Relaxed structures from a DFT study of the reaction Si-CH3 + H2 → Si-H + CH4 of one molecule with one Si-CH3 bond in organosilicate glass (SiCOH) with one methyl group to three Si (modelled as Si30C10O55H30)

They can include metastable forms, forms that only their symmetry keeps from distorting, and reference structures, such as a clean host or a free molecule. Many lattices were held, and may come from another functional. Learned potentials proposed many of the starting structures, and made any amorphous part.

A cell of the film with the gas or its products, at a minimum along the reaction's path (10 C, 32 H, 55 O and 30 Si atoms), relaxed in r2SCAN+rVV10:
127
Lattice="11.9381 -0.1924 -0.2767 -0.1928 12.2302 -0.2485 -0.2786 -0.251 11.684" pbc="T T T"
Si 3.553 7.693 -0.181
C 9.126 9.797 -0.202
O 3.002 9.211 -0.034
O 1.274 11.157 0.016
O 5.815 3.114 0.089
O 3.363 4.162 0.101
O 0.774 4.577 0.153
O 2.405 6.627 0.198
H 0.092 1.581 0.307
Si 7.41 10.245 0.253
Si 4.244 2.828 0.37
Si 2.2 5.101 0.739
O 10.333 5.127 0.728
H 9.758 9.852 0.686
O 7.727 4.768 0.826
O 4.831 7.431 0.755
O 7.371 11.676 1.05
C 0.584 1.444 1.272
H 1.478 2.071 1.283
O 6.803 9.13 1.272
Si 0.845 11.931 1.369
H 9.424 2.237 1.647
H 11.705 7.725 1.592
Si 9.101 4.683 1.691
O 11.546 10.897 1.745
H 11.855 1.624 1.778
Si 5.771 8.058 1.887
O 4.114 2.494 1.975
H 1.407 8.466 2.265
C 9.403 3.02 2.413
O 2.043 11.899 2.497
O 6.457 1.466 2.574
C 2.213 5.052 2.578
O 6.587 6.859 2.567
O 5.248 11.311 2.633
Si 6.826 -0.095 2.651
C 0.386 8.367 2.653
H 10.363 3.009 2.941
H 2.07 4.03 2.944
O 8.956 5.771 2.9
Si 11.651 9.789 2.937
H 3.168 5.418 2.973
H 1.414 5.677 2.989
O 4.826 8.742 3.015
Si 5.223 2.346 3.132
H 8.621 2.755 3.13
H 0.423 7.678 3.506
O 10.139 9.623 3.481
O 5.846 3.779 3.564
Si 7.744 6.552 3.637
Si 4.822 10.185 3.727
O 7.583 11.88 3.695
Si 2.069 11.437 4.058
O 8.296 7.915 4.279
O 3.356 10.484 4.305
O 0.699 10.631 4.364
O 4.582 1.678 4.459
O 7.093 5.686 4.84
Si 9.366 9.019 4.753
O 5.934 10.22 4.917
Si 6.233 4.342 5.031
Si 7.282 11.122 5.095
H 10.158 5.277 5.19
O 2.398 0.488 5.3
O 8.551 10.212 5.474
Si 3.699 1.324 5.77
O 7.167 3.233 5.805
O 4.848 4.643 5.83
O 10.439 8.39 5.763
C 10.11 5.569 6.244
O 7.223 -0.053 6.536
O 3.249 2.673 6.543
H 9.057 5.676 6.523
O 0.678 7.147 6.466
Si 11.021 7.124 6.578
O 4.595 0.409 6.762
H 10.528 4.75 6.839
O 2.369 5.126 6.828
Si 3.69 4.191 6.883
H 7.42 9.063 7.294
Si 7.37 3.097 7.417
Si 1.854 6.554 7.41
Si 6.023 0.417 7.523
O 3.148 7.539 7.456
O 6.359 1.94 7.96
O 8.854 2.794 7.993
O 6.945 4.549 7.981
O 10.925 7.514 8.163
H 8.479 10.109 8.248
O 5.563 6.701 8.305
C 7.63 9.423 8.305
O 4.336 4.339 8.372
H 2.223 9.748 8.367
Si 4.321 7.715 8.564
O 4.834 9.23 8.553
O 5.782 11.669 8.552
Si 5.689 5.159 8.783
O 1.207 6.442 8.909
H 7.936 8.55 8.889
H 1.238 11.126 8.855
Si 6.102 10.138 9.029
C 2.062 10.473 9.168
H 2.96 11.089 9.246
H 8.694 0.212 9.534
H 10.441 0.507 9.472
Si 9.131 2.595 9.611
Si -0.02 7.252 9.641
H 8.721 6.462 9.787
C 9.505 0.827 9.941
H 3.675 1.422 9.95
O 3.718 7.245 9.974
O 10.331 3.575 10.091
H 8.047 6.451 10.109
O 7.767 3.012 10.393
O 5.988 5.009 10.36
O 11.126 6.081 10.362
O 0.44 8.562 10.46
O 6.144 10.132 10.652
H 9.276 10.222 10.736
Si 1.562 9.714 10.767
H 9.564 0.626 11.016
C 3.45 1.176 10.994
H 2.386 0.94 11.061
Si 10.981 4.658 11.106
H 8.9 8.527 11.087
H 4.022 0.278 11.255
Si 6.69 3.85 11.262

A cell of the film with the gas or its products, at a minimum along the reaction's path (10 C, 32 H, 55 O and 30 Si atoms), relaxed in r2SCAN+rVV10:
127
Lattice="11.9381 -0.1924 -0.2767 -0.1928 12.2302 -0.2485 -0.2786 -0.251 11.684" pbc="T T T"
Si 3.532 7.581 -0.12
O 3.104 9.143 -0.035
O 1.368 11.062 0.09
O 5.76 3.124 0.152
O 3.296 4.144 0.156
O 0.705 4.546 0.193
H 8.807 9.836 0.245
H 0.116 1.44 0.275
O 2.331 6.597 0.313
Si 7.393 10.176 0.341
Si 4.19 2.817 0.414
Si 2.122 5.055 0.811
O 10.286 5.114 0.801
O 4.794 7.279 0.83
O 7.683 4.762 0.881
O 7.226 11.638 1.043
C 0.546 1.327 1.272
H 1.418 1.983 1.338
O 6.678 9.078 1.29
Si 0.843 11.831 1.41
H 9.36 2.196 1.625
H 11.737 7.595 1.628
H 11.753 1.491 1.727
Si 9.053 4.641 1.749
O 11.535 10.765 1.729
Si 5.707 7.975 1.946
O 4.039 2.461 2.013
H 1.422 8.366 2.326
C 9.341 2.954 2.416
O 6.363 1.41 2.621
C 2.107 4.952 2.648
O 6.573 6.831 2.65
O 2 11.847 2.578
Si 6.725 -0.15 2.674
C 0.395 8.257 2.694
O 5.157 11.25 2.685
Si 11.621 9.674 2.939
H 10.296 2.917 2.951
H 1.968 3.918 2.98
O 8.908 5.689 2.992
H 8.551 2.673 3.119
H 3.051 5.316 3.07
H 1.296 5.557 3.063
O 4.749 8.668 3.057
Si 5.133 2.295 3.182
O 10.108 9.483 3.476
O 5.774 3.717 3.62
H 0.426 7.584 3.559
Si 7.706 6.484 3.73
O 7.526 11.804 3.678
Si 4.76 10.109 3.774
Si 2.01 11.352 4.128
O 8.277 7.821 4.403
O 3.301 10.401 4.377
O 0.635 10.538 4.388
O 4.479 1.62 4.499
Si 9.357 8.949 4.791
O 7.023 5.613 4.912
O 5.909 10.138 4.934
Si 6.173 4.262 5.091
Si 7.255 11.054 5.087
H 10.08 5.237 5.268
O 2.338 0.385 5.392
O 8.549 10.18 5.455
Si 3.642 1.235 5.832
O 7.109 3.145 5.85
O 10.439 8.369 5.825
O 4.792 4.544 5.898
C 10.031 5.55 6.316
O 7.199 -0.112 6.519
O 0.634 7.047 6.506
O 3.198 2.571 6.631
H 8.979 5.685 6.587
Si 10.989 7.081 6.632
O 4.575 0.321 6.792
H 10.426 4.731 6.929
O 2.329 5.033 6.878
Si 3.641 4.092 6.956
H 7.067 8.748 7.117
Si 6.011 0.315 7.538
Si 7.319 3.017 7.461
Si 1.795 6.45 7.464
O 3.063 7.468 7.543
H 8.318 9.764 7.855
O 6.345 1.83 8.013
O 8.81 2.764 8.037
O 6.877 4.466 8.019
C 7.454 9.137 8.065
O 10.936 7.473 8.215
O 5.488 6.62 8.311
O 4.286 4.248 8.446
H 2.21 9.768 8.376
O 5.798 11.515 8.53
Si 4.242 7.606 8.647
H 7.797 8.275 8.649
O 4.735 9.126 8.734
Si 5.635 5.092 8.825
O 1.14 6.293 8.955
Si 6.106 9.974 8.987
H 10.591 10.077 8.959
H 1.249 11.133 8.952
C 2.087 10.47 9.204
H 2.988 11.082 9.261
H 10.415 0.543 9.528
H 8.672 0.259 9.596
Si 9.085 2.614 9.66
Si -0.019 7.192 9.693
H 9.092 10.501 9.816
C 10.041 9.98 9.897
C 9.485 0.868 10.005
H 3.625 1.448 9.973
O 3.668 7.041 10.04
O 10.254 3.64 10.114
H 9.851 8.927 10.095
O 7.712 2.999 10.446
O 5.966 5.003 10.399
O 11.082 6.113 10.463
O 0.563 8.477 10.466
O 6.397 9.992 10.582
H 10.608 10.404 10.724
Si 1.646 9.655 10.793
C 3.424 1.172 11.015
H 9.547 0.654 11.076
H 2.37 0.899 11.094
H 4.029 0.289 11.25
Si 10.921 4.671 11.167
Si 6.645 3.845 11.317

A cell of the film after the reaction, with the volatile product taken out (9 C, 28 H, 55 O and 30 Si atoms), relaxed in r2SCAN+rVV10:
122
Lattice="11.9381 -0.1924 -0.2767 -0.1928 12.2302 -0.2485 -0.2786 -0.251 11.684" pbc="T T T"
Si 3.518 7.618 -0.141
H 8.706 9.887 -0.124
O 2.957 9.134 -0.024
O 1.218 11.071 0.031
O 5.763 3.032 0.092
O 3.319 4.086 0.146
O 0.735 4.518 0.151
H 0.066 1.513 0.255
O 2.379 6.555 0.266
Si 7.348 10.211 0.327
Si 4.199 2.749 0.402
O 10.286 5.027 0.74
Si 2.15 5.023 0.775
O 4.809 7.387 0.786
O 7.687 4.638 0.884
O 7.378 11.617 1.146
C 0.518 1.376 1.24
H 1.413 2.002 1.288
O 6.805 9.054 1.324
Si 0.767 11.865 1.365
H 11.522 7.658 1.645
H 11.759 1.56 1.717
H 9.407 2.138 1.745
Si 9.074 4.586 1.729
O 11.457 10.841 1.732
Si 5.749 7.99 1.929
O 4.091 2.416 2.009
H 1.246 8.382 2.237
C 9.401 2.944 2.487
O 1.962 11.857 2.499
O 6.444 1.41 2.638
C 2.121 4.948 2.613
O 6.553 6.782 2.603
Si 6.806 -0.15 2.734
C 0.242 8.306 2.67
O 5.225 11.253 2.675
O 8.925 5.693 2.921
Si 11.55 9.752 2.941
H 10.372 2.951 2.995
H 1.959 3.923 2.964
H 3.069 5.301 3.035
H 1.319 5.578 3.012
O 4.807 8.683 3.051
Si 5.191 2.281 3.175
H 8.636 2.701 3.231
H 0.306 7.634 3.534
O 10.048 9.629 3.529
O 5.797 3.719 3.607
Si 7.718 6.471 3.667
Si 4.77 10.127 3.76
O 7.539 11.814 3.791
Si 2.001 11.384 4.056
O 8.274 7.832 4.304
O 3.287 10.423 4.291
O 0.627 10.582 4.353
O 4.549 1.603 4.497
Si 9.317 8.956 4.79
O 7.073 5.606 4.875
O 5.855 10.163 4.975
Si 6.201 4.271 5.074
H 10.167 5.213 5.189
Si 7.219 11.035 5.176
O 2.352 0.424 5.314
O 8.468 10.099 5.558
Si 3.653 1.252 5.801
O 7.126 3.149 5.841
O 10.428 8.328 5.761
O 4.822 4.581 5.879
C 10.108 5.502 6.244
H 9.052 5.594 6.517
O 0.667 7.085 6.494
O 7.17 -0.147 6.624
O 3.218 2.607 6.574
Si 11.006 7.065 6.587
O 4.538 0.33 6.8
H 10.533 4.684 6.839
Si 3.667 4.12 6.931
O 2.346 5.055 6.883
Si 7.328 3.011 7.453
Si 1.827 6.487 7.454
O 3.125 7.468 7.508
H 7.496 9.021 7.468
Si 5.956 0.344 7.582
O 6.295 1.873 7.999
O 8.807 2.679 8.024
O 6.929 4.472 8.015
O 10.894 7.46 8.168
O 5.544 6.628 8.348
O 4.322 4.264 8.419
H 2.165 9.624 8.389
C 7.618 9.381 8.492
H 8.466 10.071 8.505
Si 4.296 7.632 8.619
O 4.805 9.15 8.639
O 5.703 11.605 8.618
Si 5.678 5.086 8.824
H 1.128 10.975 8.842
O 1.16 6.371 8.944
H 7.885 8.511 9.103
Si 6.045 10.089 9.124
C 1.974 10.36 9.175
H 2.849 11.009 9.245
H 10.384 0.384 9.49
H 8.638 0.104 9.552
Si 9.091 2.479 9.642
Si -0.086 7.169 9.662
C 9.453 0.708 9.965
H 3.603 1.337 9.99
O 3.685 7.137 10.019
O 10.298 3.454 10.116
O 11.033 5.982 10.345
O 7.734 2.909 10.43
O 6.001 4.941 10.397
O 0.375 8.459 10.515
Si 1.496 9.62 10.789
O 6.06 10.119 10.752
H 9.513 0.494 11.037
C 3.391 1.092 11.037
H 2.33 0.854 11.118
Si 10.928 4.566 11.112
H 3.969 0.196 11.293
Si 6.662 3.755 11.295

A cell of the film after the gas was taken out (10 C, 30 H, 55 O and 30 Si atoms), relaxed in r2SCAN+rVV10:
125
Lattice="11.9381 -0.1924 -0.2767 -0.1928 12.2302 -0.2485 -0.2786 -0.251 11.684" pbc="T T T"
Si 3.553 7.686 -0.175
C 9.116 9.755 -0.21
O 3.009 9.21 -0.072
O 5.787 3.116 -0.004
O 1.284 11.157 0.007
O 3.341 4.17 0.086
O 0.754 4.602 0.156
O 2.395 6.638 0.222
H 0.08 1.578 0.289
Si 4.229 2.836 0.339
Si 7.419 10.257 0.263
Si 2.185 5.106 0.742
O 10.285 5.104 0.692
H 9.763 9.792 0.668
O 4.818 7.439 0.781
O 7.694 4.696 0.874
O 7.412 11.682 1.071
C 0.576 1.444 1.253
H 1.465 2.079 1.261
O 6.793 9.147 1.274
Si 0.849 11.936 1.355
H 11.709 7.725 1.615
H 9.451 2.216 1.712
Si 9.092 4.658 1.702
O 11.554 10.896 1.73
H 11.847 1.621 1.761
O 4.142 2.516 1.949
Si 5.77 8.073 1.9
H 1.412 8.466 2.282
C 9.44 3.02 2.457
O 2.046 11.92 2.485
O 6.479 1.485 2.568
C 2.208 5.026 2.581
O 6.598 6.88 2.574
O 5.272 11.332 2.637
Si 6.852 -0.075 2.66
C 0.391 8.373 2.672
H 2.039 4.003 2.932
O 8.956 5.77 2.891
Si 11.658 9.803 2.936
H 10.412 3.034 2.962
H 3.177 5.359 2.972
H 1.432 5.669 3.009
O 4.836 8.763 3.033
Si 5.238 2.366 3.117
H 8.679 2.765 3.202
H 0.428 7.693 3.531
O 10.143 9.648 3.478
O 5.852 3.799 3.562
Si 7.756 6.559 3.638
Si 4.835 10.211 3.733
O 7.598 11.908 3.714
Si 2.076 11.465 4.049
O 8.324 7.914 4.284
O 3.366 10.518 4.299
O 4.584 1.7 4.44
O 0.706 10.656 4.356
O 7.104 5.696 4.843
Si 9.383 9.03 4.751
O 5.944 10.246 4.927
Si 6.241 4.354 5.033
Si 7.299 11.137 5.107
H 10.177 5.292 5.188
O 2.405 0.516 5.291
O 8.56 10.214 5.48
O 10.475 8.408 5.746
Si 3.715 1.341 5.758
O 7.171 3.235 5.8
O 4.86 4.659 5.838
C 10.121 5.588 6.241
H 9.066 5.697 6.511
O 0.696 7.14 6.476
O 7.249 -0.045 6.557
O 3.283 2.681 6.558
Si 11.039 7.141 6.574
O 4.616 0.412 6.733
H 10.533 4.769 6.842
Si 3.717 4.2 6.906
O 2.385 5.12 6.869
H 7.385 9.073 7.294
Si 7.379 3.1 7.411
Si 1.86 6.55 7.438
Si 6.03 0.425 7.52
O 3.153 7.535 7.486
O 6.357 1.953 7.958
O 8.859 2.774 7.984
O 6.979 4.562 7.971
O 10.936 7.548 8.153
O 5.588 6.722 8.305
C 7.598 9.407 8.313
H 2.161 9.695 8.348
H 8.468 10.068 8.276
O 4.38 4.353 8.389
O 5.767 11.675 8.546
Si 4.329 7.71 8.59
O 4.808 9.237 8.608
Si 5.735 5.182 8.786
H 1.137 11.05 8.816
O 1.195 6.447 8.93
H 7.875 8.514 8.882
Si 6.085 10.151 9.046
C 1.989 10.436 9.132
H 2.867 11.083 9.179
H 8.68 0.19 9.518
H 10.428 0.47 9.454
Si 9.141 2.569 9.601
Si -0.047 7.252 9.647
C 9.496 0.797 9.926
H 3.614 1.422 9.934
O 3.741 7.194 9.993
O 10.356 3.534 10.075
O 11.063 6.068 10.328
O 7.793 3.009 10.397
O 6.075 5.049 10.357
O 0.41 8.542 10.502
O 6.151 10.178 10.667
H 9.281 10.159 10.717
Si 1.54 9.7 10.757
H 9.555 0.591 11
C 3.408 1.177 10.983
H 2.345 0.944 11.069
Si 10.957 4.648 11.087
H 8.848 8.48 11.084
H 3.983 0.279 11.235
Si 6.702 3.842 11.252

A cell of the film with the gas or its products, at a minimum along the reaction's path (10 C, 32 H, 55 O and 30 Si atoms), relaxed in r2SCAN+rVV10:
127
Lattice="11.9381 -0.1924 -0.2767 -0.1928 12.2302 -0.2485 -0.2786 -0.251 11.684" pbc="T T T"
C 9.165 9.704 -0.291
Si 3.585 7.609 -0.231
O 3.036 9.13 -0.124
O 5.834 3.05 -0.032
O 3.383 4.086 0.015
O 0.799 4.519 0.043
O 1.308 11.076 -0.045
H 0.191 1.52 0.165
O 2.438 6.555 0.177
Si 7.466 10.194 0.188
Si 4.273 2.756 0.277
H 9.811 9.732 0.588
Si 2.218 5.014 0.665
O 10.359 5.018 0.657
O 4.866 7.371 0.705
O 7.761 4.645 0.78
O 7.454 11.617 1.001
C 0.629 1.389 1.157
H 1.521 2.016 1.214
O 6.85 9.073 1.192
Si 0.877 11.879 1.29
H 11.683 7.747 1.41
H 11.857 1.574 1.622
H 9.459 2.135 1.643
Si 9.139 4.583 1.639
O 11.569 10.867 1.677
Si 5.824 8.003 1.819
O 4.165 2.425 1.884
H 1.395 8.375 2.17
C 9.456 2.937 2.39
O 2.073 11.859 2.42
O 6.512 1.415 2.508
C 2.208 4.9 2.501
O 6.645 6.803 2.49
C 0.357 8.313 2.516
Si 6.892 -0.145 2.591
O 5.313 11.26 2.56
H 1.996 3.877 2.829
O 8.995 5.689 2.833
H 10.427 2.936 2.898
H 3.182 5.187 2.914
H 1.453 5.564 2.933
Si 11.675 9.739 2.851
O 4.895 8.694 2.952
Si 5.262 2.285 3.053
H 8.69 2.69 3.132
H 0.323 7.577 3.327
O 10.169 9.585 3.418
O 5.866 3.724 3.494
Si 7.791 6.484 3.568
O 7.636 11.833 3.646
Si 4.876 10.141 3.655
Si 2.108 11.381 3.976
O 8.353 7.842 4.212
O 3.406 10.444 4.215
O 0.75 10.548 4.272
O 4.607 1.615 4.373
H 3.22 7.344 4.369
H 2.544 7.509 4.631
Si 9.41 8.958 4.686
O 7.123 5.625 4.768
O 5.976 10.177 4.857
Si 6.259 4.284 4.961
Si 7.33 11.067 5.04
H 10.191 5.212 5.139
O 2.429 0.426 5.228
O 8.588 10.141 5.419
Si 3.735 1.261 5.691
O 7.19 3.167 5.729
O 10.497 8.331 5.683
O 4.88 4.589 5.769
C 10.132 5.515 6.19
O 0.711 7.062 6.421
O 7.275 -0.112 6.485
O 3.3 2.607 6.48
H 9.077 5.63 6.456
Si 11.054 7.066 6.518
O 4.638 0.339 6.67
Si 3.737 4.124 6.834
H 10.539 4.698 6.798
O 2.406 5.047 6.808
H 7.408 8.983 7.226
Si 7.401 3.029 7.339
Si 1.878 6.474 7.381
O 3.165 7.467 7.436
Si 6.055 0.353 7.451
O 6.381 1.88 7.888
O 8.882 2.703 7.909
O 7.001 4.49 7.903
O 10.952 7.474 8.097
O 5.602 6.642 8.238
C 7.625 9.328 8.24
H 8.493 9.991 8.192
O 4.402 4.269 8.317
H 2.207 9.644 8.294
Si 4.348 7.634 8.531
O 5.797 11.598 8.474
O 4.837 9.159 8.552
Si 5.753 5.102 8.717
H 7.908 8.442 8.818
H 1.2 11.009 8.774
O 1.209 6.366 8.872
Si 6.117 10.076 8.976
C 2.04 10.376 9.087
H 2.927 11.01 9.148
H 10.468 0.415 9.368
H 8.723 0.124 9.464
Si 9.165 2.505 9.526
Si -0.024 7.184 9.588
C 9.542 0.738 9.855
H 3.69 1.338 9.866
O 3.76 7.117 9.933
O 10.362 3.491 10.002
O 7.806 2.923 10.318
O 6.086 4.965 10.289
O 11.09 6.014 10.288
O 0.443 8.477 10.43
O 6.193 10.114 10.596
H 9.328 10.115 10.643
Si 1.575 9.628 10.701
H 9.621 0.539 10.929
C 3.474 1.095 10.913
H 2.413 0.855 10.99
Si 10.993 4.58 11.021
H 8.898 8.432 10.993
H 4.053 0.201 11.174
Si 6.737 3.772 11.185

A cell of the film with the gas or its products, at a minimum along the reaction's path (10 C, 32 H, 55 O and 30 Si atoms), relaxed in r2SCAN+rVV10:
127
Lattice="11.9381 -0.1924 -0.2767 -0.1928 12.2302 -0.2485 -0.2786 -0.251 11.684" pbc="T T T"
C 9.189 9.791 -0.278
O 3.121 9.252 -0.155
O 3.446 4.209 -0.055
O 1.394 11.188 -0.052
O 5.898 3.192 -0.023
O 2.486 6.681 0.036
H 0.353 1.596 0.119
O 0.857 4.626 0.082
Si 7.474 10.266 0.155
Si 4.334 2.888 0.264
Si 2.303 5.162 0.58
H 9.811 9.828 0.618
O 7.813 4.83 0.739
O 10.42 5.128 0.674
O 4.894 7.438 0.696
O 7.425 11.704 0.939
C 0.648 1.458 1.163
O 6.853 9.162 1.175
Si 0.936 11.958 1.295
H 1.483 2.132 1.371
H 11.754 1.579 1.523
H 9.358 2.242 1.525
Si 9.171 4.697 1.622
H -0.053 7.969 1.694
O 11.648 10.898 1.659
Si 5.848 8.077 1.813
O 4.181 2.602 1.876
H 2.375 5.155 2.045
H 1.567 8.518 2.157
C 9.392 3.008 2.309
O 2.123 11.947 2.438
Si 6.883 -0.067 2.543
O 6.483 1.486 2.459
O 6.691 6.893 2.483
C 0.541 8.381 2.518
O 5.319 11.324 2.542
H 10.346 2.919 2.837
O 9.037 5.772 2.844
Si 5.277 2.393 3.037
H 8.594 2.779 3.02
O 4.916 8.757 2.952
Si -0.169 9.969 3.116
H 0.502 3.881 3.17
H 0.572 7.642 3.327
O 10.257 9.576 3.374
O 5.943 3.8 3.487
Si 7.83 6.572 3.569
Si 4.912 10.207 3.65
O 7.659 11.925 3.578
H 2.029 3.18 3.732
Si 2.156 11.457 3.991
C 1.054 3.554 4.053
O 8.389 7.927 4.221
O 3.448 10.509 4.23
O 0.795 10.627 4.28
O 4.611 1.729 4.354
H 0.51 2.757 4.564
H 1.19 4.397 4.729
Si 9.472 9.03 4.663
O 7.16 5.717 4.77
O 6.04 10.256 4.826
Si 6.32 4.361 4.956
Si 7.39 11.16 4.981
H 10.241 5.3 5.127
O 2.479 0.491 5.256
O 8.668 10.256 5.343
Si 3.779 1.348 5.692
O 7.272 3.256 5.717
O 10.534 8.417 5.697
O 4.935 4.639 5.761
C 10.184 5.596 6.18
O 7.346 -0.015 6.428
O 0.76 7.139 6.406
O 3.34 2.681 6.503
H 9.129 5.706 6.451
Si 11.105 7.146 6.514
O 4.719 0.436 6.645
Si 3.79 4.199 6.833
H 10.597 4.776 6.78
O 2.471 5.138 6.809
H 7.544 9.091 7.186
Si 7.482 3.122 7.327
Si 6.142 0.446 7.414
Si 1.938 6.572 7.361
O 3.222 7.57 7.381
O 6.468 1.967 7.869
O 8.96 2.812 7.914
O 7.065 4.579 7.886
O 11.014 7.547 8.096
O 5.662 6.729 8.159
C 7.738 9.43 8.207
H 8.599 10.103 8.18
O 4.464 4.354 8.31
H 2.289 9.774 8.275
Si 4.43 7.747 8.448
O 4.937 9.264 8.418
O 5.904 11.693 8.439
Si 5.812 5.202 8.681
H 8.02 8.542 8.783
H 1.306 11.156 8.758
O 1.292 6.479 8.863
Si 6.206 10.159 8.914
C 2.132 10.505 9.072
H 3.031 11.121 9.141
H 10.499 0.522 9.363
H 8.755 0.252 9.533
Si 9.227 2.626 9.536
Si 0.056 7.289 9.584
C 9.597 0.861 9.882
H 3.728 1.452 9.866
O 3.879 7.278 9.881
O 10.426 3.613 10.012
O 7.864 3.057 10.313
O 6.134 5.095 10.256
O 11.185 6.127 10.306
O 0.522 8.602 10.398
O 6.227 10.146 10.538
Si 1.654 9.751 10.679
H 9.365 10.207 10.667
C 3.554 1.207 10.921
H 9.719 0.677 10.954
H 2.502 0.937 11.035
Si 11.055 4.696 11.04
H 8.944 8.52 11.008
H 4.165 0.33 11.166
Si 6.79 3.916 11.166
Si 3.387 7.483 11.392

A cell of the film after the reaction, with the volatile product taken out (9 C, 28 H, 55 O and 30 Si atoms), relaxed in r2SCAN+rVV10:
122
Lattice="11.9381 -0.1924 -0.2767 -0.1928 12.2302 -0.2485 -0.2786 -0.251 11.684" pbc="T T T"
C 9.204 9.791 -0.293
O 3.094 9.242 -0.152
O 5.869 3.141 -0.063
O 1.371 11.191 -0.078
O 3.422 4.187 -0.022
O 0.831 4.631 0.046
O 2.485 6.666 0.112
H 0.364 1.662 0.157
Si 7.499 10.278 0.168
Si 4.31 2.857 0.267
Si 2.267 5.133 0.601
O 10.378 5.142 0.62
H 9.841 9.822 0.593
O 4.906 7.464 0.684
O 7.788 4.73 0.777
O 7.474 11.708 0.968
C 0.689 1.484 1.185
O 6.88 9.167 1.183
Si 0.945 11.965 1.276
H 1.546 2.131 1.388
H 11.822 1.603 1.579
H 9.513 2.241 1.6
Si 9.178 4.685 1.619
O 11.644 10.932 1.649
H -0.108 7.985 1.705
Si 5.858 8.091 1.808
O 4.2 2.568 1.881
H 2.28 5.068 2.07
H 1.523 8.532 2.127
C 9.516 3.036 2.354
O 2.144 11.925 2.404
O 6.534 1.505 2.467
O 6.685 6.894 2.474
C 0.504 8.405 2.511
O 5.346 11.346 2.547
Si 6.919 -0.052 2.561
O 9.036 5.783 2.818
H 10.492 3.035 2.853
O 4.925 8.776 2.943
Si 5.308 2.394 3.037
H 8.757 2.781 3.1
Si -0.182 10.003 3.108
H 0.55 7.676 3.329
O 10.243 9.635 3.371
O 5.94 3.817 3.482
Si 7.833 6.58 3.552
Si 4.923 10.223 3.646
O 7.674 11.938 3.611
Si 2.166 11.467 3.967
O 8.396 7.94 4.191
O 3.458 10.524 4.223
O 0.799 10.65 4.264
O 4.661 1.721 4.359
Si 9.471 9.045 4.649
O 7.175 5.726 4.761
O 6.04 10.261 4.831
Si 6.321 4.377 4.951
Si 7.39 11.162 5.004
H 10.244 5.297 5.123
O 2.488 0.52 5.209
O 8.661 10.247 5.366
Si 3.793 1.353 5.676
O 7.26 3.264 5.716
O 10.55 8.419 5.656
O 4.941 4.669 5.761
C 10.192 5.605 6.173
H 9.138 5.723 6.444
O 0.772 7.152 6.389
O 7.336 -0.025 6.457
O 3.358 2.691 6.478
Si 11.116 7.158 6.488
O 4.7 0.424 6.646
Si 3.795 4.21 6.825
H 10.601 4.791 6.782
O 2.464 5.133 6.791
H 7.496 9.093 7.196
Si 7.461 3.118 7.325
Si 1.939 6.568 7.35
Si 6.118 0.441 7.426
O 3.233 7.554 7.388
O 6.437 1.969 7.865
O 8.939 2.787 7.901
O 7.06 4.576 7.895
O 11.017 7.574 8.065
O 5.666 6.732 8.212
C 7.703 9.432 8.214
H 8.566 10.103 8.175
O 4.458 4.363 8.308
H 2.272 9.744 8.265
Si 4.415 7.732 8.485
O 4.909 9.254 8.487
O 5.866 11.692 8.453
Si 5.811 5.194 8.701
H 1.274 11.118 8.737
O 1.277 6.475 8.845
H 7.99 8.545 8.787
Si 6.183 10.165 8.943
C 2.109 10.481 9.055
H 3.001 11.108 9.115
H 10.543 0.527 9.375
H 8.802 0.214 9.486
Si 9.22 2.602 9.519
Si 0.04 7.291 9.558
C 9.616 0.842 9.865
H 3.736 1.401 9.88
O 3.825 7.24 9.895
O 10.412 3.601 9.98
O 7.861 3.02 10.311
O 6.141 5.064 10.275
O 11.154 6.123 10.259
O 0.504 8.588 10.398
O 6.237 10.178 10.565
H 9.373 10.205 10.646
Si 1.635 9.74 10.67
H 9.707 0.656 10.94
C 3.5 1.183 10.928
H 2.433 0.966 10.995
Si 11.029 4.696 11
H 8.945 8.521 10.991
H 4.057 0.284 11.215
Si 6.781 3.863 11.171
Si 3.365 7.472 11.413
